Relaxed surfaces of Ba3Ta4O12 (P4/mmm)

Miller indices refer to the conventional cell with roughly a = 5.7 Å, c = 8.1 Å. A slab's termination, or an adsorbate's site, needn't be the most stable one. Unless it was free, the lattice is the bulk crystal's, which may come from another functional.

A (001) slab with BaO2 beyond the crystal's formula (Ba7O26Ta8), relaxed in r2SCAN:
41
Lattice="5.7112 0 0 0 5.7112 0 0 0 32.0129" pbc="T T F"
Ba 0 0 7.766
O 2.856 0 7.933
O 0 2.856 7.933
Ta 2.856 0 9.751
Ta 0 2.856 9.751
O 1.395 1.395 9.948
O 4.316 1.395 9.948
O 1.395 4.316 9.948
O 4.316 4.316 9.948
Ba 0 0 11.929
Ba 2.856 2.856 11.924
O 2.856 0 11.996
O 0 2.856 11.996
Ta 2.856 0 14.018
O 1.406 1.406 13.964
O 4.305 1.406 13.964
Ta 0 2.856 14.018
O 1.406 4.305 13.964
O 4.305 4.305 13.964
Ba 0 0 16.006
O 2.856 0 16.006
O 0 2.856 16.006
Ta 2.856 0 17.995
O 1.406 1.406 18.048
O 4.305 1.406 18.048
Ta 0 2.856 17.995
O 1.406 4.305 18.048
O 4.305 4.305 18.048
O 2.856 0 20.016
O 0 2.856 20.016
Ba 0 0 20.084
Ba 2.856 2.856 20.089
O 1.395 1.395 22.065
O 4.316 1.395 22.065
O 1.395 4.316 22.065
O 4.316 4.316 22.065
Ta 2.856 0 22.262
Ta 0 2.856 22.262
O 2.856 0 24.08
O 0 2.856 24.08
Ba 0 0 24.247
